Relaxed structures: Cmcm YGe3(010) on Fm-3m TaN(100)

5 cells of YGe3(010) on 8 of TaN(100), with [201] along [001]; the film is strained by +1.0% and −1.8% in the plane and +0.4% along its normal. The learned potential PET-MAD placed the film on the substrate, for up to three pairs of terminations. DFT then relaxed up to 6 Å on each side of the interface, with the rest of the substrate held and the rest of the film rigid, and the same atoms of each slab alone.

The interface (60 Ge, 48 N, 48 Ta and 20 Y atoms), relaxed in r2SCAN+rVV10:
176
Lattice="6.2063 6.2063 0 -6.2063 6.2063 0 0 0 46.08" pbc="T T F"
N -0.277 3.003 6.668
N 2.826 3.003 6.668
N -3.381 6.106 6.668
N -0.277 6.106 6.668
N 2.826 6.106 6.668
N 5.929 6.106 6.668
N -0.277 9.209 6.668
N 2.826 9.209 6.668
Ta 1.272 1.448 7.029
Ta -1.831 4.551 7.029
Ta 1.272 4.551 7.029
Ta 4.376 4.551 7.029
Ta -1.831 7.654 7.029
Ta 1.272 7.654 7.029
Ta 4.376 7.654 7.029
Ta 1.272 10.757 7.029
Ta -0.238 3.025 8.955
Ta 2.865 3.025 8.955
Ta -3.341 6.128 8.955
Ta -0.238 6.128 8.955
Ta 2.865 6.128 8.955
Ta 5.969 6.128 8.955
Ta -0.238 9.231 8.955
Ta 2.865 9.231 8.955
N 1.314 1.476 9.206
N -1.789 4.58 9.206
N 1.314 4.58 9.206
N 4.418 4.579 9.206
N -1.789 7.683 9.206
N 1.314 7.683 9.206
N 4.418 7.683 9.206
N 1.314 10.786 9.206
N -0.301 3.011 11.209
N 2.802 3.011 11.209
N -3.404 6.114 11.209
N -0.301 6.114 11.209
N 2.802 6.114 11.209
N 5.905 6.114 11.209
N -0.301 9.217 11.209
N 2.802 9.217 11.209
Ta 1.259 1.462 11.421
Ta -1.844 4.565 11.421
Ta 1.259 4.565 11.421
Ta 4.362 4.565 11.421
Ta -1.844 7.668 11.421
Ta 1.259 7.668 11.421
Ta 4.362 7.668 11.421
Ta 1.259 10.771 11.421
Ta -0.096 3.021 13.417
Ta -3.352 5.942 13.446
Ta 3.02 6.122 13.445
Ta -0.27 9.047 13.409
Ta 2.647 3.048 13.542
N 1.262 4.8 13.518
Ta 5.751 6.108 13.479
Ta -0.287 6.304 13.539
N -4.921 7.464 13.513
N -2.048 7.699 13.52
N 1.492 7.676 13.515
Ta 2.85 9.412 13.481
N -1.603 4.563 13.576
N 4.396 7.875 13.563
N -1.818 10.56 13.569
N 1.084 10.772 13.551
Ta 1.247 1.575 15.65
N -0.325 3.036 15.625
N -3.425 6.249 15.587
N 2.701 6.163 15.59
N -0.283 9.278 15.606
Ta 1.335 4.47 15.667
Ta -1.913 4.601 15.735
Ta 4.354 4.662 15.732
Ta -1.733 7.633 15.656
Ta 4.387 7.552 15.716
Ta 1.157 7.695 15.651
Ta 1.407 10.766 15.709
N 2.908 2.978 15.809
N -0.235 6.044 15.809
N 6.025 6.096 15.764
N 2.857 9.129 15.763
N 1.23 1.471 17.749
N 1.207 7.66 17.747
N 1.316 4.441 17.769
N -1.632 4.492 17.818
Ta -3.308 5.998 17.802
Ta 2.98 6.05 17.8
N -1.76 7.718 17.76
N 4.451 7.773 17.794
N -1.669 10.639 17.804
N 1.229 10.635 17.778
Ta 2.906 2.988 18.226
Ta -0.245 6.085 18.203
Ta 5.889 6.073 18.17
Ta 2.918 9.299 18.156
Ta -0.194 2.973 18.562
Ta -0.207 9.168 18.594
Ge -3.306 6.08 20.46
Ge 2.897 6.09 20.475
Ge -0.758 1.134 20.61
Ge 1.667 2.398 20.616
Ge -2.064 3.543 20.627
Ge 0.372 4.884 20.6
Ge -0.782 7.247 20.604
Ge 1.754 8.651 20.567
Ge -2.143 9.734 20.612
Ge 0.334 11.142 20.596
Y 2.276 4.26 22.895
Y -1.484 5.467 22.901
Y -5.135 6.702 22.901
Y 3.508 7.913 22.896
Y -0.203 9.191 22.852
Ge -0.209 2.979 23.89
Ge -3.934 4.208 23.912
Ge 4.772 5.465 23.909
Ge 1.02 6.708 23.91
Ge -2.686 7.965 23.911
Ge 1.655 2.363 25.467
Ge -2.069 3.604 25.467
Ge 2.896 6.087 25.467
Ge -0.827 7.328 25.467
Ge 0.414 11.052 25.467
Y -0.827 1.122 26.452
Y 0.414 4.845 26.452
Y -3.31 6.087 26.452
Y 1.655 8.569 26.452
Y -2.068 9.81 26.452
Ge -0.207 2.983 28.709
Ge -3.931 4.224 28.709
Ge 2.276 4.222 28.735
Ge -1.447 5.463 28.735
Ge 4.758 5.466 28.709
Ge -5.171 6.705 28.735
Ge 1.034 6.707 28.709
Ge -2.689 7.948 28.709
Ge 3.518 7.946 28.735
Ge -0.206 9.187 28.735
Ge -0.204 2.984 31.183
Ge -3.928 4.225 31.183
Ge 2.278 4.226 31.209
Ge -1.446 5.467 31.209
Ge 4.761 5.466 31.183
Ge -5.17 6.708 31.209
Ge 1.037 6.707 31.183
Ge -2.687 7.949 31.183
Ge 3.519 7.949 31.209
Ge -0.205 9.191 31.209
Y 1.656 2.363 33.466
Y -2.067 3.605 33.466
Y 2.897 6.087 33.466
Y -0.826 7.329 33.466
Y 0.415 11.052 33.466
Ge -0.827 1.123 34.453
Ge 0.415 4.847 34.453
Ge -3.309 6.088 34.453
Ge 1.656 8.57 34.453
Ge -2.068 9.812 34.453
Ge 2.277 4.223 36.044
Ge -1.447 5.464 36.044
Ge -5.17 6.705 36.044
Ge 3.518 7.947 36.044
Ge -0.205 9.188 36.044
Y -0.206 2.982 36.962
Y -3.93 4.223 36.962
Y 4.759 5.464 36.962
Y 1.035 6.705 36.962
Y -2.688 7.947 36.962
Ge -0.805 1.118 39.413
Ge 1.657 2.36 39.421
Ge -2.067 3.601 39.421
Ge 0.436 4.841 39.413
Ge -3.288 6.083 39.413
Ge 2.898 6.083 39.421
Ge -0.826 7.325 39.421
Ge 1.677 8.565 39.413
Ge -2.046 9.806 39.413
Ge 0.415 11.048 39.421

The strained slab of Cmcm YGe3(010) alone (60 Ge and 20 Y atoms), relaxed in r2SCAN+rVV10:
80
Lattice="6.2063 6.2063 0 -6.2063 6.2063 0 0 0 33.6" pbc="T T F"
Ge -1.711 2.83 6.924
Ge -3.348 6.463 7.215
Ge -0.867 6.811 7.239
Ge 2.111 8.484 7.284
Ge -2.298 10.042 7.262
Ge 0.007 4.521 7.447
Ge 2.99 6.06 7.446
Ge 0.877 11.264 7.412
Ge 5.36 6.875 7.59
Ge 1.906 2.504 7.734
Y -0.141 9.18 9.319
Y 2.202 4.33 9.895
Y -1.499 5.529 9.923
Y -5.138 6.788 9.914
Y 3.594 7.938 9.884
Ge 4.804 5.436 10.735
Ge -0.207 3.042 10.806
Ge -3.95 4.2 10.76
Ge 1.019 6.815 10.766
Ge -2.637 8.063 10.761
Ge 1.672 2.403 12.354
Ge -2.052 3.644 12.354
Ge 2.913 6.127 12.354
Ge -0.811 7.368 12.354
Ge 0.43 11.092 12.354
Y -0.811 1.162 13.339
Y 0.431 4.885 13.339
Y -3.293 6.127 13.339
Y 1.672 8.609 13.339
Y -2.052 9.851 13.339
Ge -0.19 3.023 15.596
Ge -3.914 4.264 15.596
Ge 2.293 4.262 15.622
Ge -1.431 5.503 15.622
Ge 4.775 5.506 15.596
Ge -5.155 6.745 15.622
Ge 1.051 6.747 15.596
Ge -2.673 7.988 15.596
Ge 3.534 7.986 15.622
Ge -0.19 9.227 15.622
Ge -0.188 3.024 18.07
Ge -3.911 4.265 18.07
Ge 2.294 4.266 18.096
Ge -1.429 5.507 18.096
Ge 4.777 5.506 18.07
Ge -5.153 6.748 18.096
Ge 1.054 6.748 18.07
Ge -2.67 7.989 18.07
Ge 3.536 7.989 18.096
Ge -0.188 9.231 18.096
Y 1.673 2.404 20.353
Y -2.051 3.645 20.353
Y 2.914 6.127 20.353
Y -0.81 7.369 20.353
Y 0.431 11.092 20.353
Ge -0.81 1.163 21.34
Ge 0.431 4.887 21.34
Ge -3.293 6.128 21.34
Ge 1.672 8.611 21.34
Ge -2.051 9.852 21.34
Ge 2.294 4.263 22.931
Ge -1.43 5.504 22.931
Ge -5.154 6.745 22.931
Ge 3.535 7.987 22.931
Ge -0.189 9.228 22.931
Y -0.189 3.022 23.849
Y -3.913 4.263 23.849
Y 4.776 5.504 23.849
Y 1.052 6.745 23.849
Y -2.672 7.987 23.849
Ge -0.789 1.158 26.299
Ge 1.673 2.4 26.308
Ge -2.051 3.641 26.308
Ge 0.453 4.881 26.299
Ge -3.271 6.123 26.299
Ge 2.914 6.123 26.308
Ge -0.81 7.365 26.308
Ge 1.694 8.605 26.299
Ge -2.03 9.847 26.299
Ge 0.432 11.088 26.308

The strained slab of Cmcm YGe3(010) alone (60 Ge and 20 Y atoms), relaxed in r2SCAN+rVV10:
80
Lattice="6.2063 6.2063 0 -6.2063 6.2063 0 0 0 32" pbc="T T F"
Ge -1.457 2.409 6.741
Ge 1.026 3.65 6.718
Ge -2.697 4.891 6.718
Ge 3.509 4.891 6.741
Ge -0.216 6.132 6.741
Ge 5.991 6.132 6.718
Ge -3.939 7.374 6.741
Ge 2.268 7.373 6.718
Ge -1.457 8.615 6.718
Ge 1.024 9.856 6.741
Ge -1.458 2.413 9.206
Ge 1.023 3.656 9.175
Ge -2.702 4.897 9.175
Ge 3.506 4.896 9.207
Ge -0.216 6.138 9.206
Ge 5.988 6.139 9.175
Ge -3.94 7.379 9.206
Ge 2.264 7.38 9.175
Ge -1.46 8.621 9.175
Ge 1.025 9.861 9.207
Y 2.885 3.036 11.496
Y -0.839 4.277 11.496
Y -4.563 5.519 11.496
Y 4.126 6.76 11.496
Y 0.402 8.001 11.496
Ge 0.402 1.796 12.483
Ge 1.643 5.519 12.483
Ge -2.081 6.761 12.483
Ge 2.884 9.243 12.483
Ge -0.84 10.485 12.483
Ge -1.461 2.415 14.065
Ge 3.504 4.898 14.065
Ge -0.22 6.139 14.065
Ge -3.944 7.38 14.065
Ge 1.022 9.863 14.065
Y 1.022 3.656 15.051
Y -2.702 4.897 15.051
Y 5.987 6.139 15.051
Y 2.263 7.38 15.051
Y -1.461 8.621 15.051
Ge 0.401 1.794 17.308
Ge 2.884 3.033 17.334
Ge -0.84 4.274 17.334
Ge -4.564 5.515 17.334
Ge 1.642 5.518 17.308
Ge -2.082 6.759 17.308
Ge 4.125 6.757 17.334
Ge 0.401 7.998 17.334
Ge 2.883 9.241 17.308
Ge -0.84 10.483 17.308
Ge 0.404 1.794 19.782
Ge 2.886 3.036 19.808
Ge -0.838 4.278 19.808
Ge -4.562 5.519 19.808
Ge 1.645 5.518 19.782
Ge -2.079 6.76 19.782
Ge 4.127 6.76 19.808
Ge 0.403 8.001 19.808
Ge 2.886 9.242 19.782
Ge -0.838 10.483 19.782
Y -1.459 2.415 22.042
Y 3.506 4.897 22.042
Y -0.218 6.139 22.042
Y -3.942 7.38 22.042
Y 1.023 9.862 22.042
Ge 1.023 3.659 23.024
Ge -2.7 4.9 23.024
Ge 5.988 6.141 23.024
Ge 2.265 7.382 23.024
Ge -1.459 8.623 23.024
Ge 2.885 3.038 24.725
Ge -0.839 4.28 24.725
Ge -4.563 5.521 24.725
Ge 4.126 6.762 24.725
Ge 0.402 8.004 24.725
Y 0.402 1.799 25.292
Y 1.643 5.522 25.292
Y -2.08 6.764 25.292
Y 2.885 9.246 25.292
Y -0.839 10.487 25.292

The interface (60 Ge, 48 N, 48 Ta and 20 Y atoms), relaxed in r2SCAN+rVV10:
176
Lattice="6.2063 6.2063 0 -6.2063 6.2063 0 0 0 46.08" pbc="T T F"
N -0.277 3.003 6.745
N 2.826 3.003 6.745
N -3.381 6.106 6.745
N -0.277 6.106 6.745
N 2.826 6.106 6.745
N 5.929 6.106 6.745
N -0.277 9.209 6.745
N 2.826 9.209 6.745
Ta 1.272 1.448 7.106
Ta -1.831 4.551 7.106
Ta 1.272 4.551 7.106
Ta 4.376 4.551 7.106
Ta -1.831 7.654 7.106
Ta 1.272 7.654 7.106
Ta 4.376 7.654 7.106
Ta 1.272 10.757 7.106
Ta -0.238 3.025 9.031
Ta 2.865 3.025 9.031
Ta -3.341 6.128 9.031
Ta -0.238 6.128 9.031
Ta 2.865 6.128 9.031
Ta 5.969 6.128 9.031
Ta -0.238 9.231 9.031
Ta 2.865 9.231 9.031
N 1.314 1.476 9.282
N -1.789 4.58 9.282
N 1.314 4.58 9.282
N 4.418 4.579 9.282
N -1.789 7.683 9.282
N 1.314 7.683 9.282
N 4.418 7.683 9.282
N 1.314 10.786 9.282
N -0.301 3.011 11.286
N 2.802 3.011 11.286
N -3.404 6.114 11.286
N -0.301 6.114 11.286
N 2.802 6.114 11.286
N 5.905 6.114 11.286
N -0.301 9.217 11.286
N 2.802 9.217 11.286
Ta 1.259 1.462 11.497
Ta -1.844 4.565 11.497
Ta 1.259 4.565 11.497
Ta 4.362 4.565 11.497
Ta -1.844 7.668 11.497
Ta 1.259 7.668 11.497
Ta 4.362 7.668 11.497
Ta 1.259 10.771 11.497
Ta -0.022 3.052 13.457
Ta -0.015 6.14 13.456
Ta -3.112 6.152 13.462
Ta 3.085 6.189 13.455
Ta -3.138 9.225 13.455
Ta -0.004 9.279 13.46
Ta 3.089 9.252 13.454
Ta -0.024 12.337 13.456
N 1.534 4.604 13.746
N -1.563 7.7 13.735
N -1.603 10.802 13.726
N -1.588 4.595 13.791
N -4.707 7.688 13.752
N 1.515 7.711 13.77
N 4.632 7.709 13.79
N 1.538 10.803 13.788
N 3.003 3.034 15.661
N -3.202 6.129 15.748
N -0.077 6.149 15.729
N 3.076 6.171 15.741
N -0.043 9.216 15.737
N -0.072 12.339 15.735
N -0.085 3.078 15.764
N 3.031 9.246 15.839
Ta 1.464 4.603 15.947
Ta 4.57 4.596 15.922
Ta -1.616 7.692 15.93
Ta 1.464 1.474 15.957
Ta -1.65 4.591 16.03
Ta 1.503 7.683 16.009
Ta 4.585 7.733 16.024
Ta 1.487 10.781 16.017
Ta -3.073 9.234 17.746
Ta 0.067 2.877 17.932
Ta 2.85 6.03 17.899
Ta -0.063 6.121 17.91
Ta -2.979 6.248 17.91
Ta 6.118 6.159 17.888
Ta -0.134 9.459 17.89
Ta 3.03 9.26 18.059
N 1.386 7.769 18.248
N -1.518 4.511 18.285
N 1.476 4.458 18.273
N -4.645 4.727 18.277
N 4.495 4.666 18.258
N -4.594 7.646 18.291
N 4.5 7.604 18.267
N -1.501 7.797 18.253
Y 0.488 7.935 20.523
Y -0.908 4.416 20.585
Y -4.6 5.486 20.559
Y 4.249 6.865 20.558
Y 2.839 3.118 20.732
Ge 0.405 1.89 21.417
Ge 1.685 5.581 21.444
Ge -2.109 6.833 21.412
Ge 2.901 9.267 21.399
Ge -0.824 10.468 21.391
Ge -1.443 2.483 23.03
Ge 1.022 9.878 23.009
Ge 3.549 4.956 23.069
Ge -0.223 6.203 23.056
Ge -3.955 7.431 23.051
Y 1.028 3.726 23.999
Y -2.705 4.947 23.993
Y 6.005 6.181 24.009
Y 2.287 7.427 23.993
Y -1.45 8.666 24.007
Ge 0.412 1.845 26.249
Ge 1.653 5.569 26.249
Ge -2.071 6.81 26.249
Ge 2.894 9.293 26.249
Ge -0.829 10.534 26.249
Ge 2.895 3.084 26.275
Ge -0.829 4.325 26.275
Ge -4.552 5.567 26.275
Ge 4.136 6.808 26.275
Ge 0.412 8.049 26.275
Ge 0.415 1.846 28.723
Ge 2.897 3.088 28.749
Ge -0.827 4.329 28.749
Ge -4.551 5.57 28.749
Ge 1.656 5.57 28.723
Ge -2.068 6.811 28.723
Ge 4.138 6.811 28.749
Ge 0.414 8.053 28.749
Ge 2.897 9.293 28.723
Ge -0.827 10.535 28.723
Y -1.449 2.467 31.006
Y 3.516 4.949 31.006
Y -0.208 6.191 31.006
Y -3.931 7.432 31.006
Y 1.034 9.914 31.006
Ge 1.033 3.709 31.993
Ge -2.691 4.95 31.993
Ge 5.998 6.191 31.993
Ge 2.275 7.433 31.993
Ge -1.449 8.674 31.993
Ge 2.894 3.087 33.576
Ge -0.829 4.328 33.576
Ge -4.553 5.57 33.576
Ge 4.136 6.811 33.576
Ge 0.412 8.052 33.576
Y 0.412 1.846 34.561
Y 1.654 5.569 34.561
Y -2.07 6.811 34.561
Y 2.895 9.293 34.561
Y -0.829 10.534 34.561
Ge 1.023 3.708 36.835
Ge -2.7 4.949 36.835
Ge 5.988 6.19 36.835
Ge 2.265 7.431 36.835
Ge -1.459 8.673 36.835
Ge -1.445 2.47 36.861
Ge 3.52 4.953 36.861
Ge -0.204 6.194 36.861
Ge -3.928 7.435 36.861
Ge 1.037 9.918 36.861
Ge 1.04 3.7 39.335
Ge -2.683 4.941 39.335
Ge 6.005 6.182 39.335
Ge 2.282 7.424 39.335
Ge -1.442 8.665 39.335
Ge -1.447 2.458 39.352
Ge 3.518 4.941 39.352
Ge -0.205 6.182 39.352
Ge -3.929 7.423 39.352
Ge 1.036 9.906 39.352

The strained slab of Cmcm YGe3(010) alone (60 Ge and 20 Y atoms), relaxed in r2SCAN+rVV10:
80
Lattice="6.2063 6.2063 0 -6.2063 6.2063 0 0 0 32" pbc="T T F"
Y 2.824 3.077 6.669
Y -0.9 4.318 6.669
Y -4.624 5.559 6.669
Y 4.065 6.8 6.669
Y 0.341 8.042 6.669
Ge 0.341 1.835 7.302
Ge 1.583 5.559 7.302
Ge -2.141 6.801 7.302
Ge 2.824 9.283 7.302
Ge -0.9 10.524 7.302
Ge -1.521 2.456 8.981
Ge 3.444 4.938 8.981
Ge -0.279 6.18 8.981
Ge -4.003 7.421 8.981
Ge 0.962 9.903 8.981
Y 0.962 3.697 9.95
Y -2.762 4.938 9.95
Y 5.927 6.18 9.95
Y 2.203 7.421 9.95
Y -1.52 8.662 9.95
Ge 0.34 1.834 12.19
Ge 2.823 3.073 12.215
Ge -0.9 4.315 12.215
Ge -4.624 5.556 12.215
Ge 1.581 5.558 12.19
Ge -2.142 6.799 12.19
Ge 4.065 6.797 12.215
Ge 0.341 8.039 12.215
Ge 2.823 9.282 12.19
Ge -0.901 10.523 12.19
Ge 0.343 1.835 14.663
Ge 2.825 3.077 14.689
Ge -0.899 4.318 14.689
Ge -4.622 5.559 14.689
Ge 1.584 5.559 14.663
Ge -2.139 6.8 14.663
Ge 4.066 6.801 14.689
Ge 0.342 8.042 14.689
Ge 2.826 9.283 14.663
Ge -0.898 10.524 14.663
Y -1.52 2.456 16.947
Y 3.445 4.939 16.947
Y -0.279 6.18 16.947
Y -4.003 7.421 16.947
Y 0.962 9.903 16.947
Ge 0.962 3.698 17.933
Ge -2.762 4.939 17.933
Ge 5.927 6.18 17.933
Ge 2.203 7.422 17.933
Ge -1.521 8.663 17.933
Ge 2.823 3.076 19.516
Ge -0.901 4.318 19.516
Ge -4.625 5.559 19.516
Ge 4.064 6.8 19.516
Ge 0.34 8.041 19.516
Y 0.341 1.835 20.502
Y 1.582 5.559 20.502
Y -2.142 6.8 20.502
Y 2.823 9.282 20.502
Y -0.901 10.524 20.502
Ge -1.517 2.459 22.802
Ge 0.952 3.697 22.776
Ge -2.772 4.938 22.776
Ge 3.448 4.942 22.802
Ge -0.276 6.183 22.802
Ge 5.917 6.179 22.776
Ge -4 7.424 22.802
Ge 2.193 7.421 22.776
Ge -1.531 8.662 22.776
Ge 0.965 9.907 22.802
Ge -1.518 2.448 25.292
Ge 0.969 3.689 25.275
Ge -2.755 4.93 25.275
Ge 3.447 4.93 25.292
Ge -0.277 6.171 25.292
Ge 5.934 6.171 25.275
Ge -4.001 7.413 25.292
Ge 2.21 7.413 25.275
Ge -1.514 8.654 25.275
Ge 0.964 9.895 25.292
